Relaxed surfaces of ScCr2W2O3F9 (R32)

Miller indices refer to the conventional cell with roughly a = 5.2 Å, c = 28.6 Å. A slab's termination, or an adsorbate's site, needn't be the most stable one. Unless it was free, the lattice is the bulk crystal's, which may come from another functional.

A (10-11) slab (6 Cr, 27 F, 9 O, 3 Sc and 6 W atoms), relaxed in r2SCAN+U with the first 17 atoms held:
51
Lattice="5.2125 0 0 -2.6062 9.6853 0 0 0 27.7319" pbc="T T F"
F 1.978 5.193 11.909
O 1.622 0.437 12.455
Cr 0 1.428 12.501
F 3.582 2.61 12.626
F 0.55 8.067 13.041
F 1.08 2.758 13.566
W 2.606 4.159 13.595
F -0.989 5.459 13.601
Sc 2.606 0.701 14.139
O 4.574 0.701 14.139
F 1.617 5.628 14.677
W 0 6.929 14.683
F -1.526 8.33 14.712
F 3.156 3.021 15.237
F 0.976 8.478 15.652
O 1.622 0.966 15.823
Cr 2.606 9.66 15.776
F -0.74 4.6 7.832
O 4.241 0.42 8.159
F 1.111 2.327 8.185
Cr 2.735 1.235 8.552
F 3.134 7.453 8.706
F 1.717 4.754 9.173
W 0.017 3.638 9.3
F 3.424 2.676 9.54
Sc 2.562 9.24 9.593
O 1.88 0.118 9.726
F 1.075 7.649 10.195
W 2.657 6.222 10.259
F -0.909 5.014 10.523
F 0.6 2.559 10.961
F -1.599 7.782 11.246
O 4.258 0.281 11.276
Cr 0.008 9.005 11.324
F -0.611 5.941 16.407
Cr 2.621 2.086 16.942
F 1.028 3.343 16.931
O 4.258 1.122 16.98
F -2.092 8.628 17.443
F 1.853 5.833 17.822
W 0.072 4.791 18.005
F 3.69 3.437 18.098
O 1.921 1.301 18.541
Sc -0.006 1.773 18.677
W 2.846 7.289 18.896
F 0.966 8.061 18.903
F -0.932 5.977 19.425
Cr 2.811 0.065 19.637
F 0.583 3.599 19.558
O 4.377 0.827 20.068
F -1.353 8.568 20.088

A (01-18) slab (8 Cr, 36 F, 12 O, 4 Sc and 8 W atoms), relaxed in r2SCAN+U with the first 26 atoms held:
68
Lattice="5.2125 0 0 0 15.3768 0 0 0 27.1148" pbc="T T F"
F 3.156 12.031 11.903
Cr 2.606 10.092 11.978
W 2.606 14.021 12.084
F 1.978 0.621 12.153
W 2.606 2.598 12.222
Sc 0 8.309 12.153
O 1.968 8.309 12.153
Cr 2.606 6.526 12.328
F 3.156 4.587 12.403
F 0.976 10.567 13.068
O 4.228 6.975 13.214
F 4.224 14.656 13.219
F 1.08 3.263 13.455
F 3.687 9.821 13.66
O 1.622 6.109 13.901
F 1.617 13.805 13.896
F 3.582 2.518 14.047
F 0.55 8.498 14.712
Cr 0 6.558 14.787
W 0 10.487 14.893
Sc 2.606 4.775 14.962
O 4.574 4.775 14.962
F 4.584 12.464 14.962
W 0 14.44 15.031
Cr 0 2.992 15.137
F 0.55 1.053 15.212
F 0.382 5.876 7.529
F 0.89 2.459 7.701
O 1.472 12.825 8.17
F 3.5 1.565 8.6
Cr 5.1 13.559 8.892
F 0.438 0.141 9.148
O 4.36 11.679 9.081
W 5.16 2.106 9.258
F 4.652 4.131 9.409
W 0.004 6.126 9.352
F 0.459 8.156 9.452
Cr 5.192 10.163 9.604
Sc 2.459 12.201 9.569
F 3.466 14.055 10.171
O 1.646 10.462 10.335
F 1.505 2.733 10.459
F 3.733 6.781 10.677
F 1.095 13.264 10.959
O 4.206 9.621 11.077
F 4.278 1.951 11.151
F 0.922 6.156 11.236
F 3.527 6.927 15.878
O 1.599 3.463 16.038
F 1.671 11.134 15.964
F 3.701 15.197 16.156
F 1.126 6.303 16.439
F 4.112 10.352 16.656
O 4.252 2.622 16.78
F 0.86 14.406 16.944
Sc 5.065 0.884 17.546
Cr 2.586 2.921 17.511
F 3.065 4.929 17.662
F 2.046 8.953 17.706
W 2.61 6.958 17.762
W 2.554 10.978 17.858
O 1.754 1.405 18.033
F 3.044 12.943 17.968
Cr 2.494 14.902 18.223
F 0.894 11.519 18.515
O 4.078 0.259 18.945
F 3.497 10.626 19.414
F 2.989 7.208 19.585

A (11-23) slab (10 Cr, 45 F, 15 O, 5 Sc and 10 W atoms, net moment 2 μB), relaxed in r2SCAN+U with the first 35 atoms held:
85
Lattice="9.0282 0 0 -1.5047 9.9163 0 0 0 28.4871" pbc="T T F"
Cr 1.505 6.238 11.739
F -0.06 4.986 11.967
Sc 7.524 7.176 11.994
Cr 4.514 8.115 12.25
F 4.306 2.136 12.297
F 7.732 2.136 12.297
F 6.325 4.874 12.379
F 2.763 4.846 12.479
F 1.505 2.041 12.645
W 0 0.637 12.914
F 6.079 9.078 13.082
F -0.306 8.966 13.493
W 3.009 3.115 13.589
O 1.305 6.75 13.559
O 4.714 6.75 13.559
F 3.256 8.938 13.594
O 7.524 6.659 13.893
Cr 6.019 5.553 14.253
F 4.454 4.301 14.482
Sc 3.009 6.491 14.509
F -0.208 1.451 14.812
F 3.218 1.451 14.812
Cr 0 7.43 14.764
F 1.811 4.189 14.893
F 7.277 4.161 14.994
F 6.019 1.356 15.16
W 3.009 9.868 15.429
F 1.565 8.393 15.596
F 4.208 8.281 16.008
W 7.524 2.43 16.103
O 0.2 6.065 16.074
O 5.819 6.065 16.074
F 7.77 8.253 16.108
O 3.009 5.974 16.408
Cr 1.505 4.868 16.768
F 2.384 3.823 7.718
F 5.166 4.393 8.016
O 1.295 8.066 8.623
F 4.897 0.223 8.711
W 3.497 4.858 8.791
O 4.111 6.643 8.822
O 7.51 8.005 8.823
Cr 6.028 7.149 9.174
Sc 2.921 8.243 9.491
Cr -0.026 8.675 9.692
F 3.414 3.008 9.829
F -0.253 3.003 9.936
F 1.904 5.421 9.923
F 7.321 5.364 10.064
F 6.108 2.696 10.253
W 4.532 1.36 10.387
F 1.518 9.856 10.519
O 5.801 7.397 11.036
F 4.214 9.668 11.009
W 7.576 3.775 11.124
O 0.181 7.418 11.07
F -1.297 9.594 11.093
O 2.969 7.403 11.364
F 0.024 3.522 16.99
Sc 7.53 6.325 17.058
F 4.105 0.655 17.348
F 6.072 3.209 17.271
Cr 4.479 6.739 17.283
F 7.555 0.838 17.402
F 2.768 3.404 17.401
F 1.434 0.958 17.956
W 7.477 9.392 18.011
F 6.07 7.78 18.059
F -0.367 7.765 18.46
O 1.365 5.355 18.6
W 3.145 1.881 18.736
O 4.592 5.372 18.651
O 7.458 5.315 18.784
F 3.195 7.531 18.761
Cr 6.001 4.142 18.978
F 4.908 2.63 19.533
Sc 2.961 5.353 19.71
Cr -0.044 6.017 19.681
F 8.641 0.118 19.812
F 3.5 0.25 20.015
F 2.594 3.396 20.136
F 1.464 6.947 20.64
W 2.982 8.456 20.639
F 3.829 6.624 21.143
F 3.78 9.638 21.865

A (0001) slab (8 Cr, 36 F, 12 O, 4 Sc and 8 W atoms), relaxed in r2SCAN+U with the first 40 atoms held:
68
Lattice="5.2125 0 0 0 9.0282 0 0 0 34.0353" pbc="T T F"
F 3.687 0.246 11.691
F 0.976 1.198 11.691
F 3.156 3.07 11.691
F 1.08 4.76 11.691
F 3.582 5.712 11.691
F 0.55 7.584 11.691
W 0 0 13.07
W 2.606 4.514 13.07
F 4.584 1.505 14.354
F 1.617 3.218 14.354
F 4.224 4.306 14.354
F 1.978 6.019 14.354
F 4.224 7.732 14.354
F 1.617 8.82 14.354
W 0 3.009 15.638
W 2.606 7.524 15.638
F 0.976 1.811 17.018
F 3.687 2.763 17.018
F 0.55 4.454 17.018
F 3.582 6.325 17.018
F 1.08 7.277 17.018
F 3.156 8.968 17.018
Cr 2.606 1.505 18.166
Cr 0 6.019 18.166
O 1.622 0.2 19.138
O 4.228 1.305 19.138
Sc 0 3.009 19.138
O 1.968 3.009 19.138
O 4.228 4.714 19.138
O 1.622 5.819 19.138
Sc 2.606 7.524 19.138
O 4.574 7.524 19.138
Cr 0 0 20.111
Cr 2.606 4.514 20.111
F 0.55 1.565 21.259
F 3.687 3.256 21.259
F 0.976 4.208 21.259
F 3.156 6.079 21.259
F 1.08 7.77 21.259
F 3.582 8.722 21.259
F 3.629 3.338 7.362
F 1.018 4.243 7.383
F 0.415 1.271 7.484
Cr 5.175 2.997 8.476
Sc 2.549 4.429 8.686
Sc 0.027 0.08 9.025
O 4.469 4.545 9.418
O 4.218 1.655 9.539
O 1.64 2.861 9.475
O 1.683 6.177 9.55
O 4.262 7.373 9.574
O 1.941 9.001 9.637
Cr 2.586 1.609 10.519
Cr 0.013 5.893 10.455
Cr 2.627 7.488 10.458
W 5.208 3.013 22.609
W 2.616 7.528 22.656
F 1.787 2.694 23.637
F 4.555 4.601 23.717
F 1.556 6.126 23.753
F 2.071 0.145 23.903
F 4.149 1.779 23.973
F 4.109 7.386 24.084
W 2.51 1.66 25.219
W 0.029 5.916 25.183
F 1.028 4.337 25.872
F 4.678 6.722 26.802
F 2.281 1.682 27.04
